Relaxed structures: P3121 BiPO4(10-10) on P42/nmc ZrO2(101)

1 cell of BiPO4(10-10) on 2 of ZrO2(101), with [0001] along [10-1]; the film is strained by +3.4% and −1.9% in the plane and −0.4% along its normal. The learned potential PET-MAD placed the film on the substrate, for up to three pairs of terminations. DFT then relaxed up to 6 Å on each side of the interface, with the rest of the substrate held and the rest of the film rigid, and the same atoms of each slab alone.

The interface (9 Bi, 92 O, 9 P and 28 Zr atoms), relaxed in r2SCAN+rVV10:
138
Lattice="0 6.3232 0 -7.1917 0 0 0 0 53.76" pbc="T T F"
O -5.413 5.756 7.352
O -1.818 5.756 7.352
O -7.19 2.259 7.568
O -3.594 2.259 7.568
Zr -5.399 1.315 8.182
Zr -1.803 1.315 8.182
Zr -7.173 4.576 8.299
Zr -3.577 4.576 8.299
O -5.387 3.701 8.87
O -1.791 3.701 8.87
O -3.604 0.112 9.13
O -0.009 0.112 9.13
O -5.399 1.537 10.266
O -1.803 1.537 10.266
O -7.187 4.298 10.534
O -3.591 4.298 10.534
Zr -5.392 3.415 11.127
Zr -1.796 3.415 11.127
Zr -7.19 0.289 11.181
Zr -3.594 0.289 11.181
O -5.393 5.743 11.753
O -1.797 5.743 11.753
O -3.597 2.171 12.033
O -0.001 2.171 12.033
O -5.394 3.611 13.216
O -1.798 3.611 13.216
O -3.596 0.022 13.511
O 0 0.022 13.511
Zr -3.596 2.328 14.103
Zr 0 2.328 14.103
Zr -5.394 5.489 14.103
Zr -1.798 5.489 14.103
O -5.394 1.471 14.695
O -1.798 1.471 14.695
O -3.596 4.206 14.99
O 0 4.206 14.99
O -5.394 5.655 16.174
O -1.798 5.655 16.174
O -3.596 2.067 16.469
O 0 2.067 16.469
Zr -5.394 1.211 17.061
Zr -1.798 1.211 17.061
Zr -3.596 4.372 17.061
Zr 0 4.372 17.061
O -5.394 3.516 17.653
O -1.798 3.516 17.653
O -3.596 6.251 17.948
O 0 6.251 17.948
O -5.394 1.377 19.132
O -1.798 1.377 19.132
O -3.596 4.112 19.427
O 0 4.112 19.427
Zr -3.596 0.094 20.019
Zr 0 0.094 20.019
Zr -5.394 3.256 20.019
Zr -1.798 3.256 20.019
O -5.394 5.561 20.611
O -1.798 5.561 20.611
O -3.596 1.973 20.905
O 0 1.973 20.905
O -5.401 3.42 22.105
O -1.745 3.46 22.082
O -3.647 6.098 22.387
O -7.144 6.164 22.414
Zr -3.615 2.086 22.932
Zr -0.05 2.134 22.984
Zr -5.398 5.272 23.028
Zr -1.79 5.345 22.998
O -1.853 1.221 23.318
O -5.379 1.327 23.681
O -3.537 3.913 23.892
O -7.184 4.057 23.903
O -5.224 5.495 25.138
O -1.828 5.537 25.076
O -0.176 1.639 25.16
O -3.554 1.737 25.604
Zr -5.582 1.077 25.918
Zr -3.57 3.971 25.909
Zr -0.051 4.336 25.917
Zr -1.763 0.958 26.293
O -5.567 3.221 26.292
O -1.651 3.226 26.517
O -7.159 6.14 26.924
O -3.173 5.65 27.146
O -4.928 1.217 28.161
O -3.828 3.479 28.19
O -2.43 1.369 28.495
P -3.801 2.062 28.768
Bi -3.767 5.471 29.084
O -1.885 4.782 30.113
O -3.887 2.147 30.291
O -0.331 0.403 30.795
Bi -1.847 2.22 31.325
P -1.274 5.642 31.262
O -2.468 0.114 31.934
O -0.69 4.607 32.24
O -3.504 2.451 32.826
O -0.638 2.231 33.5
O -5.24 4.177 33.648
P -3.972 3.356 33.972
Bi -3.78 0.195 34.196
O -6.491 0.216 34.295
O -2.87 4.369 34.316
Bi -0.179 4.396 34.419
P -0.398 1.235 34.654
O -1.671 0.407 34.94
O -4.222 2.356 35.108
O -7.174 2.1 35.856
O -4.266 6.322 36.391
O -6.036 4.453 36.542
Bi -5.449 2.289 37.311
P -5.142 5.45 37.305
O -6.016 0.129 38.082
O -4.277 4.588 38.23
O -7.19 2.486 38.761
O -4.199 2.237 39.505
O -1.65 4.195 39.678
P -0.387 3.36 39.966
Bi -0.184 0.195 40.196
O -2.895 0.216 40.295
O -6.465 4.369 40.316
Bi -3.775 4.396 40.418
P -3.994 1.235 40.654
O -5.271 0.414 40.927
O -0.598 2.361 41.094
O -3.547 2.047 41.891
O -2.47 4.453 42.423
O -0.711 6.297 42.408
Bi -1.731 2.465 43.271
P -1.544 5.376 43.284
O -2.476 0.041 44.114
O -0.758 4.412 44.155
O -5.045 4.465 44.443
O -3.298 2.573 44.794
Bi -4.311 6.295 45.344
P -4.391 3.469 45.517
O -5.331 2.532 46.219
O -3.64 4.549 46.444

The strained slab of P3121 BiPO4(10-10) alone (9 Bi, 36 O and 9 P atoms), relaxed in r2SCAN+rVV10:
54
Lattice="0 6.3232 0 -7.1917 0 0 0 0 30.24" pbc="T T F"
O -5.243 6.046 6.666
O -1.105 6.169 7.343
O -3.712 1.631 7.392
P -5.037 0.888 7.683
O -6.156 1.907 7.785
O -2.721 4.324 8.123
Bi -5.059 4.362 8.079
Bi -1.725 1.897 8.383
P -1.584 5.313 8.492
O -4.924 0.021 9.019
O -0.441 4.5 9.176
O -2.127 0.031 9.526
O -3.449 2.351 9.976
O -0.606 2.193 10.674
O -5.203 4.039 10.697
P -3.909 3.25 11.12
Bi -3.774 0.14 11.365
O -6.485 0.162 11.464
O -2.864 4.314 11.485
Bi -0.173 4.342 11.588
P -0.392 1.18 11.823
O -1.665 0.352 12.108
O -4.216 2.301 12.277
O -7.168 2.045 13.025
O -4.26 6.267 13.56
O -6.03 4.398 13.711
Bi -5.443 2.234 14.48
P -5.136 5.395 14.474
O -6.01 0.074 15.251
O -4.271 4.534 15.399
O -7.184 2.431 15.93
O -4.193 2.182 16.674
O -1.645 4.141 16.847
P -0.381 3.305 17.135
Bi -0.178 0.14 17.365
O -2.889 0.162 17.464
O -6.46 4.314 17.485
Bi -3.769 4.342 17.587
P -3.988 1.18 17.823
O -5.265 0.359 18.096
O -0.592 2.306 18.262
O -3.541 1.992 19.06
O -2.464 4.398 19.592
O -0.705 6.242 19.577
Bi -1.725 2.41 20.44
P -1.538 5.321 20.453
O -0.752 4.357 21.324
O -2.47 6.309 21.283
O -5.04 4.41 21.612
O -3.292 2.518 21.963
Bi -4.305 6.24 22.513
P -4.385 3.414 22.687
O -5.325 2.477 23.388
O -3.634 4.494 23.613
